Relaxed surfaces of PbTiO3 (Pbam)

Miller indices refer to the conventional cell with roughly a = 5.8 Å, b = 11.5 Å, c = 8.0 Å. A slab's termination, or an adsorbate's site, needn't be the most stable one. Unless it was free, the lattice is the bulk crystal's, which may come from another functional.

A (001) slab (48 O, 16 Pb and 16 Ti atoms), relaxed in r2SCAN with the first 40 atoms held:
80
Lattice="5.6188 0 0 0 11.1435 0 0 0 28.3807" pbc="T T F"
O 1.315 1.415 11.259
Pb 4.445 1.447 11.259
Pb 1.636 4.125 11.259
O 4.124 4.156 11.259
O 1.495 6.987 11.259
Pb 3.983 7.019 11.259
Pb 1.174 9.696 11.259
O 4.304 9.728 11.259
O 0 0 13.213
O 2.809 0 13.213
Ti 1.497 1.363 13.213
O 2.7 2.806 13.213
O 5.51 2.766 13.213
Ti 4.306 4.209 13.213
O 0 5.572 13.213
O 2.809 5.572 13.213
Ti 1.313 6.935 13.213
O 2.918 8.337 13.213
O 0.109 8.378 13.213
Ti 4.122 9.781 13.213
O 1.315 1.415 15.167
Pb 4.445 1.447 15.167
Pb 1.636 4.125 15.167
O 4.124 4.157 15.167
O 1.495 6.986 15.167
Pb 3.983 7.019 15.167
Pb 1.174 9.696 15.167
O 4.304 9.729 15.167
O 0 0 17.122
O 2.809 0 17.122
Ti 1.497 1.363 17.122
O 2.7 2.806 17.122
O 5.51 2.766 17.122
Ti 4.306 4.209 17.122
O 0 5.572 17.122
O 2.809 5.572 17.122
Ti 1.313 6.935 17.122
O 2.918 8.337 17.122
O 0.109 8.378 17.122
Ti 4.122 9.781 17.122
O 1.264 1.643 7.37
Pb 4.563 1.565 7.383
O 4.074 3.929 7.37
Pb 1.754 4.007 7.383
Pb 3.865 7.137 7.383
O 1.545 7.215 7.37
O 4.355 9.5 7.37
Pb 1.056 9.578 7.383
O 0 0 9.172
O 2.809 0 9.172
Ti 1.486 1.353 9.228
Ti 4.296 4.219 9.228
O 0 5.572 9.172
O 2.809 5.572 9.172
Ti 1.323 6.925 9.228
Ti 4.133 9.791 9.228
O 5.411 2.682 9.311
O 2.602 2.89 9.311
O 3.017 8.254 9.311
O 0.208 8.461 9.311
O 1.387 1.39 19.139
O 4.197 4.181 19.139
O 1.422 6.962 19.139
O 4.232 9.753 19.139
Pb 4.341 1.413 19.3
Pb 1.532 4.159 19.3
Pb 4.087 6.984 19.3
Pb 1.278 9.731 19.3
Ti 1.461 1.383 20.945
Ti 4.271 4.189 20.945
Ti 1.348 6.955 20.945
Ti 4.157 9.76 20.945
O 0 0 21.045
O 2.809 5.572 21.045
O 2.809 0 21.109
O 2.772 2.787 21.065
O 5.581 2.784 21.065
O 0 5.572 21.109
O 0.038 8.359 21.065
O 2.847 8.356 21.065

A (001) slab (48 O, 16 Pb and 16 Ti atoms), relaxed in r2SCAN with the first 32 atoms held:
80
Lattice="5.6188 0 0 0 11.1435 0 0 0 30.3349" pbc="T T F"
O 0 0 13.213
O 2.809 0 13.213
Ti 1.497 1.363 13.213
O 2.7 2.806 13.213
O 5.51 2.766 13.213
Ti 4.306 4.209 13.213
O 0 5.572 13.213
O 2.809 5.572 13.213
Ti 1.313 6.935 13.213
O 2.918 8.337 13.213
O 0.109 8.378 13.213
Ti 4.122 9.781 13.213
O 1.315 1.415 15.167
Pb 4.445 1.447 15.167
Pb 1.636 4.125 15.167
O 4.124 4.157 15.167
O 1.495 6.986 15.167
Pb 3.983 7.019 15.167
Pb 1.174 9.696 15.167
O 4.304 9.729 15.167
O 0 0 17.122
O 2.809 0 17.122
Ti 1.497 1.363 17.122
O 2.7 2.806 17.122
O 5.51 2.766 17.122
Ti 4.306 4.209 17.122
O 0 5.572 17.122
O 2.809 5.572 17.122
Ti 1.313 6.935 17.122
O 2.918 8.337 17.122
O 0.109 8.378 17.122
Ti 4.122 9.781 17.122
O 1.422 1.414 7.298
O 1.387 6.985 7.298
Pb 4.792 1.344 7.377
Pb 3.636 6.916 7.377
Ti 1.669 1.251 9.016
O 5.331 2.824 9.004
Ti 1.14 6.823 9.016
O 3.097 8.396 9.004
O 3.02 0.024 9.121
O 0.004 0.056 9.135
O 2.805 5.628 9.135
O 5.409 5.596 9.121
O 2.689 2.886 9.314
O 0.12 8.457 9.314
Ti 4.11 4.138 9.42
Ti 4.318 9.71 9.42
Pb 4.518 1.31 11.209
O 1.264 1.499 11.237
Pb 1.471 3.898 11.179
O 4.167 4.191 11.237
Pb 3.91 6.882 11.209
O 1.546 7.071 11.237
Pb 1.338 9.47 11.179
O 4.262 9.762 11.237
O 1.357 1.381 19.098
O 4.073 4.072 19.098
Pb 1.709 4.261 19.126
O 1.452 6.953 19.098
O 4.355 9.644 19.098
Pb 1.101 9.833 19.126
Pb 4.28 1.673 19.156
Pb 4.148 7.245 19.156
Ti 1.3 1.433 20.915
Ti 1.509 7.005 20.915
O 5.499 2.686 21.02
O 2.929 8.258 21.02
O 0.21 5.548 21.214
O 2.813 5.516 21.199
O 2.599 11.119 21.214
O 5.615 11.087 21.199
O 2.522 2.747 21.33
Ti 4.479 4.32 21.319
O 0.288 8.319 21.33
Ti 3.95 9.892 21.319
Pb 1.983 4.227 22.958
O 4.231 4.158 23.037
O 4.197 9.73 23.037
Pb 0.826 9.799 22.958

A (001) slab (72 O, 24 Pb and 24 Ti atoms), relaxed in r2SCAN with the first 60 atoms held:
120
Lattice="5.6188 0 0 0 11.1435 0 0 0 36.1982" pbc="T T F"
O 0 0 13.213
O 2.809 0 13.213
Ti 1.497 1.363 13.213
O 2.7 2.806 13.213
O 5.51 2.766 13.213
Ti 4.306 4.209 13.213
O 0 5.572 13.213
O 2.809 5.572 13.213
Ti 1.313 6.935 13.213
O 2.918 8.337 13.213
O 0.109 8.378 13.213
Ti 4.122 9.781 13.213
O 1.315 1.415 15.167
Pb 4.445 1.447 15.167
Pb 1.636 4.125 15.167
O 4.124 4.157 15.167
O 1.495 6.986 15.167
Pb 3.983 7.019 15.167
Pb 1.174 9.696 15.167
O 4.304 9.729 15.167
O 0 0 17.122
O 2.809 0 17.122
Ti 1.497 1.363 17.122
O 2.7 2.806 17.122
O 5.51 2.766 17.122
Ti 4.306 4.209 17.122
O 0 5.572 17.122
O 2.809 5.572 17.122
Ti 1.313 6.935 17.122
O 2.918 8.337 17.122
O 0.109 8.378 17.122
Ti 4.122 9.781 17.122
O 1.315 1.415 19.076
Pb 4.445 1.447 19.076
Pb 1.636 4.125 19.076
O 4.124 4.156 19.076
O 1.495 6.987 19.076
Pb 3.983 7.019 19.076
Pb 1.174 9.696 19.076
O 4.304 9.728 19.076
O 0 0 21.03
O 2.809 0 21.03
Ti 1.497 1.363 21.031
O 2.7 2.806 21.031
O 5.51 2.766 21.031
Ti 4.306 4.209 21.031
O 0 5.572 21.03
O 2.809 5.572 21.03
Ti 1.313 6.935 21.031
O 2.918 8.337 21.031
O 0.109 8.378 21.031
Ti 4.122 9.781 21.031
O 1.315 1.415 22.985
Pb 4.445 1.447 22.985
Pb 1.636 4.125 22.985
O 4.124 4.157 22.985
O 1.495 6.986 22.985
Pb 3.983 7.019 22.985
Pb 1.174 9.696 22.985
O 4.304 9.729 22.985
O 1.257 1.643 7.369
Pb 4.552 1.563 7.39
O 4.066 3.928 7.369
Pb 1.742 4.009 7.39
Pb 3.877 7.134 7.39
O 1.553 7.215 7.369
O 4.362 9.5 7.369
Pb 1.067 9.581 7.39
O 0 0 9.162
O 2.809 0 9.168
Ti 1.479 1.348 9.22
Ti 4.289 4.224 9.22
O 0 5.572 9.168
O 2.809 5.572 9.162
Ti 1.33 6.92 9.22
Ti 4.14 9.795 9.22
O 5.396 2.68 9.316
O 2.587 2.891 9.316
O 3.032 8.252 9.316
O 0.223 8.463 9.316
O 1.286 1.399 11.252
Pb 4.449 1.462 11.29
Pb 1.639 4.109 11.29
O 4.095 4.173 11.252
O 1.524 6.971 11.252
Pb 3.979 7.034 11.29
Pb 1.17 9.681 11.29
O 4.333 9.745 11.252
O 0 0 24.94
O 2.809 0 24.934
Ti 1.482 1.375 24.904
O 2.725 2.798 24.932
O 5.534 2.774 24.932
Ti 4.292 4.197 24.904
O 0 5.572 24.934
O 2.809 5.572 24.94
Ti 1.327 6.946 24.904
O 2.894 8.346 24.932
O 0.084 8.369 24.932
Ti 4.137 9.769 24.904
O 1.388 1.397 26.938
O 4.198 4.174 26.938
O 1.421 6.969 26.938
O 4.23 9.746 26.938
Pb 4.321 1.398 27.113
Pb 1.512 4.174 27.113
Pb 4.107 6.97 27.113
Pb 1.298 9.746 27.113
Ti 1.455 1.39 28.74
Ti 4.265 4.182 28.74
Ti 1.354 6.962 28.74
Ti 4.164 9.753 28.74
O 0 0 28.843
O 2.809 5.572 28.843
O 2.809 0 28.891
O 2.776 2.788 28.871
O 5.585 2.784 28.871
O 0 5.572 28.891
O 0.033 8.359 28.871
O 2.843 8.356 28.871
